Relaxed structures: I4/mmm In(001) on Fm-3m Pd(100)

9 cells of In(001) on 13 of Pd(100), with [010] along [015]; the film is strained by +0.1% and +0.1% in the plane and +0.0% along its normal. The learned potential PET-MAD placed the film on the substrate, for up to three pairs of terminations. DFT then relaxed up to 6 Å on each side of the interface, with the rest of the substrate held and the rest of the film rigid, and the same atoms of each slab alone.

The interface (In45Pd78), relaxed in r2SCAN+rVV10:
123
Lattice="-8.2673 -5.5115 0 5.5115 -8.2673 0 0 0 34.56" pbc="T T F"
Pd -1.376 -12.4 6.757
Pd -4.132 -9.644 6.757
Pd -1.376 -9.644 6.757
Pd 1.38 -9.644 6.757
Pd -6.888 -6.889 6.757
Pd -4.132 -6.889 6.757
Pd -1.376 -6.889 6.757
Pd 1.38 -6.889 6.757
Pd 4.136 -6.889 6.757
Pd -4.132 -4.133 6.757
Pd -1.376 -4.133 6.757
Pd 1.38 -4.133 6.757
Pd -1.376 -1.377 6.757
Pd -2.755 -11.023 8.677
Pd 0.001 -11.023 8.677
Pd -5.51 -8.267 8.677
Pd -2.755 -8.267 8.677
Pd 0.001 -8.267 8.677
Pd 2.757 -8.267 8.677
Pd -5.51 -5.511 8.677
Pd -2.755 -5.511 8.677
Pd 0.001 -5.511 8.677
Pd 2.757 -5.511 8.677
Pd -2.755 -2.756 8.677
Pd 0.001 -2.756 8.677
Pd 0.001 0 8.677
Pd -1.376 -12.4 10.609
Pd -4.132 -9.644 10.609
Pd -1.376 -9.644 10.609
Pd 1.379 -9.644 10.609
Pd -6.888 -6.888 10.609
Pd -4.132 -6.888 10.609
Pd -1.376 -6.888 10.609
Pd 1.379 -6.888 10.609
Pd 4.135 -6.888 10.609
Pd -4.132 -4.133 10.609
Pd -1.376 -4.133 10.609
Pd 1.379 -4.133 10.609
Pd -1.377 -1.377 10.609
Pd -2.762 -11.037 12.547
Pd 0.008 -11.008 12.547
Pd -5.523 -8.285 12.532
Pd -2.737 -8.278 12.532
Pd -5.529 -5.499 12.532
Pd -2.743 -5.493 12.532
Pd 0.015 -5.518 12.547
Pd -0.013 -2.748 12.547
Pd 0.031 -8.269 12.555
Pd 2.757 -8.266 12.575
Pd 5.483 -8.264 12.555
Pd 2.754 -5.541 12.555
Pd -2.752 -2.725 12.555
Pd -4.134 -6.889 14.401
Pd -1.394 -12.395 14.488
Pd -4.141 -9.677 14.475
Pd -1.362 -9.651 14.487
Pd -6.921 -6.882 14.475
Pd -1.345 -6.896 14.474
Pd -4.125 -4.102 14.474
Pd -1.371 -4.117 14.488
Pd 1.372 -4.149 14.488
Pd 1.4 -9.64 14.569
Pd 1.384 -6.91 14.57
Pd 4.114 -6.895 14.57
Pd -1.382 -1.357 14.57
Pd -5.476 -8.232 16.389
Pd -2.793 -8.231 16.385
Pd -5.476 -5.548 16.387
Pd -2.792 -5.548 16.386
Pd -0.015 -11.081 16.502
Pd -2.738 -10.966 16.506
Pd -0.067 -8.323 16.548
Pd -0.057 -5.494 16.505
Pd 2.701 -5.445 16.549
Pd 0.057 -2.772 16.506
Pd -2.69 -13.725 16.551
Pd -2.7 -2.823 16.551
Pd 2.757 -8.269 16.675
In -4.135 -6.89 18.316
In 1.371 -9.972 18.425
In -1.736 -9.394 18.443
In 1.059 -6.888 18.417
In 4.139 -6.564 18.425
In -1.627 -4.495 18.448
In -6.532 -4.379 18.444
In 1.623 -3.779 18.448
In -1.055 -1.384 18.426
In -4.349 -9.336 20.716
In -1.83 -7.103 20.722
In -6.472 -6.723 20.714
In -3.948 -4.496 20.713
In 2.734 -8.294 20.885
In -2.667 -12.121 21.017
In -0.126 -9.993 21.012
In 0.998 -5.461 21.017
In -1.034 -2.859 21.018
In -2.318 -9.678 23.28
In 0.438 -7.841 23.28
In -4.155 -6.923 23.28
In 3.193 -6.004 23.28
In -1.4 -5.085 23.28
In -5.993 -4.167 23.28
In 1.356 -3.248 23.28
In -3.237 -2.33 23.28
In -0.481 -0.493 23.28
In -2.776 -11.98 25.636
In -0.021 -10.143 25.636
In -4.614 -9.225 25.636
In 2.735 -8.306 25.636
In -1.858 -7.387 25.636
In -6.451 -6.469 25.636
In 0.898 -5.55 25.636
In -3.695 -4.632 25.636
In -0.939 -2.794 25.636
In -2.317 -9.68 27.993
In 0.439 -7.843 27.993
In -4.154 -6.924 27.993
In 3.195 -6.005 27.993
In -1.398 -5.087 27.993
In -5.991 -4.168 27.993
In 1.357 -3.25 27.993
In -3.236 -2.331 27.993
In -0.48 -0.494 27.993

The strained slab of I4/mmm In(001) alone (In45), relaxed in r2SCAN+rVV10:
45
Lattice="-8.2673 -5.5115 0 5.5115 -8.2673 0 0 0 23.04" pbc="T T F"
In -2.324 -9.701 6.636
In 0.431 -7.87 6.636
In -4.161 -6.945 6.633
In 3.187 -6.029 6.632
In -1.401 -5.109 6.631
In -5.997 -4.186 6.634
In 1.354 -3.27 6.641
In -3.242 -2.355 6.634
In -0.484 -0.519 6.634
In -2.79 -11.995 9.112
In -0.032 -10.157 9.119
In -4.624 -9.239 9.116
In 2.726 -8.323 9.113
In -1.87 -7.399 9.113
In -6.458 -6.475 9.116
In 0.889 -5.567 9.114
In -3.701 -4.644 9.112
In -0.946 -2.809 9.115
In -2.331 -9.687 11.513
In 0.424 -7.85 11.513
In -4.168 -6.931 11.513
In 3.18 -6.013 11.513
In -1.413 -5.094 11.513
In -6.006 -4.175 11.513
In 1.343 -3.257 11.513
In -3.25 -2.338 11.513
In -0.494 -0.501 11.513
In -2.79 -11.989 13.869
In -0.034 -10.152 13.869
In -4.627 -9.233 13.869
In 2.722 -8.315 13.869
In -1.871 -7.396 13.869
In -6.464 -6.477 13.869
In 0.885 -5.559 13.869
In -3.708 -4.64 13.869
In -0.952 -2.803 13.869
In -2.33 -9.688 16.226
In 0.426 -7.851 16.226
In -4.167 -6.933 16.226
In 3.181 -6.014 16.226
In -1.411 -5.095 16.226
In -6.004 -4.177 16.226
In 1.344 -3.258 16.226
In -3.249 -2.34 16.226
In -0.493 -0.502 16.226
